Relaxed surfaces of Pb4S3Se (Pm-3m)

Miller indices refer to the conventional cell with roughly a = 6.0 Å. A slab's termination, or an adsorbate's site, needn't be the most stable one. Unless it was free, the lattice is the bulk crystal's, which may come from another functional.

A (100) slab (12 Pb, 9 S and 3 Se atoms), relaxed in r2SCAN+rVV10 with the first 8 atoms held:
24
Lattice="5.9951 0 0 0 5.9951 0 0 0 29.4077" pbc="T T F"
Se 0 0 13.205
Pb 2.998 0 13.205
Pb 0 2.998 13.205
S 2.998 2.998 13.205
Pb 0 0 16.203
S 2.998 0 16.203
S 0 2.998 16.203
Pb 2.998 2.998 16.203
Se 0 0 7.177
Pb 2.998 0 7.292
Pb 0 2.998 7.292
S 2.998 2.998 7.349
Pb 0 0 10.069
S 2.998 0 10.058
S 0 2.998 10.058
Pb 2.998 2.998 10.106
Pb 2.998 0 19.314
Pb 0 2.998 19.314
Se 0 0 19.382
S 2.998 2.998 19.353
S 2.998 0 22.084
S 0 2.998 22.084
Pb 2.998 2.998 22.101
Pb 0 0 22.233

A (110) slab (12 Pb, 9 S and 3 Se atoms), relaxed in r2SCAN+rVV10:
24
Lattice="5.9951 0 0 0 8.4783 0 0 0 27.1375" pbc="T T F"
Pb 0 2.016 7.384
S 2.998 2.065 7.399
Se 0 4.225 9.147
Pb 2.998 4.068 9.242
Pb 2.998 0.118 9.297
S 0 0.187 9.373
S 2.998 2.099 11.229
Pb 0 2.173 11.381
Pb 0 6.333 11.443
S 2.998 6.326 11.607
Pb 2.998 4.34 13.569
S 0 4.41 13.569
Pb 2.998 8.348 13.569
Se 0 8.463 13.569
S 2.998 6.326 15.53
Pb 0 6.333 15.695
Pb 0 2.173 15.757
S 2.998 2.099 15.909
Pb 2.998 0.118 17.841
S 0 0.187 17.765
Pb 2.998 4.068 17.895
Se 0 4.225 17.99
S 2.998 2.065 19.739
Pb 0 2.016 19.754

A (310) slab (24 Pb, 18 S and 6 Se atoms), relaxed in r2SCAN+rVV10 with the first 20 atoms held:
48
Lattice="5.9951 0 0 0 18.9581 0 0 0 25.7949" pbc="T T F"
Pb 0 8.531 11.002
S 2.998 8.531 11.002
Pb 0 18.01 11.002
S 2.998 18.01 11.002
S 0 5.687 11.95
Pb 2.998 5.687 11.95
Se 0 15.167 11.95
Pb 2.998 15.167 11.95
Pb 0 2.844 12.897
S 2.998 2.844 12.897
Pb 0 12.323 12.897
S 2.998 12.323 12.897
S 0 0 13.845
Pb 2.998 0 13.845
Se 0 9.479 13.845
Pb 2.998 9.479 13.845
Pb 0 6.635 14.793
S 2.998 6.635 14.793
Pb 0 16.114 14.793
S 2.998 16.114 14.793
Pb 0 0.659 7.281
S 2.998 0.76 7.389
Se 0 7.679 8.245
S 0 17.125 8.305
Pb 2.998 17.134 8.346
Pb 2.998 7.563 8.409
Pb 0 5.001 9.222
S 2.998 4.963 9.207
Pb 0 14.127 9.245
S 2.998 14.179 9.335
Pb 2.998 1.898 9.839
Se 0 1.842 9.853
Pb 2.998 11.531 10.245
S 0 11.484 10.259
Pb 2.998 3.588 15.573
Se 0 3.715 15.661
S 0 13.413 15.837
Pb 2.998 13.271 15.888
Pb 0 0.879 16.474
S 2.998 0.924 16.457
S 2.998 10.205 16.605
Pb 0 10.217 16.677
S 0 7.634 17.386
Pb 2.998 7.607 17.361
Pb 2.998 16.91 17.496
Se 0 16.949 17.689
Pb 0 14.231 18.414
S 2.998 14.295 18.372

A (210) slab (16 Pb, 12 S and 4 Se atoms), relaxed in r2SCAN+rVV10 with the first 16 atoms held:
32
Lattice="5.9951 0 0 0 13.4054 0 0 0 23.8038" pbc="T T F"
Pb 0 0 9.891
S 2.998 0 9.891
S 0 6.703 9.891
Pb 2.998 6.703 9.891
Pb 0 4.022 11.232
S 2.998 4.022 11.232
Se 0 10.724 11.232
Pb 2.998 10.724 11.232
S 0 1.341 12.572
Pb 2.998 1.341 12.572
Pb 0 8.043 12.572
S 2.998 8.043 12.572
Se 0 5.362 13.913
Pb 2.998 5.362 13.913
Pb 0 12.065 13.913
S 2.998 12.065 13.913
Pb 0 5.481 7.448
S 2.998 5.417 7.478
S 0 12.075 7.477
Pb 2.998 12.079 7.498
Se 0 2.857 8.48
Pb 0 9.593 8.52
Pb 2.998 2.95 8.618
S 2.998 9.609 8.618
Pb 2.998 9.158 15.149
Pb 0 2.407 15.178
S 2.998 2.457 15.164
S 0 9.205 15.162
S 2.998 6.709 16.324
Pb 2.998 13.399 16.325
Pb 0 6.806 16.391
Se 0 13.301 16.512

A (210) slab (16 Pb, 12 S and 4 Se atoms), relaxed in r2SCAN+rVV10 with the first 16 atoms held:
32
Lattice="5.9951 0 0 0 13.4054 0 0 0 26.4849" pbc="T T F"
Pb 0 5.362 11.232
S 2.998 5.362 11.232
S 0 12.065 11.232
Pb 2.998 12.065 11.232
Se 0 2.681 12.572
Pb 2.998 2.681 12.572
Pb 0 9.384 12.572
S 2.998 9.384 12.572
Pb 0 0 13.913
S 2.998 0 13.913
S 0 6.703 13.913
Pb 2.998 6.703 13.913
Pb 0 4.022 15.253
S 2.998 4.022 15.253
Se 0 10.724 15.253
Pb 2.998 10.724 15.253
Se 0 13.354 7.26
Pb 2.998 13.274 7.48
Pb 0 10.803 8.671
S 2.998 10.834 8.685
Pb 0 1.128 9.796
S 2.998 1.178 9.879
Se 0 8.029 9.968
Pb 2.998 8.008 10.134
S 0 1.345 16.339
Pb 2.998 1.384 16.327
S 2.998 8.205 16.634
Pb 0 8.156 16.725
S 2.998 11.978 17.815
Pb 0 12.077 17.881
Pb 2.998 9.546 18.993
S 0 9.559 19.014
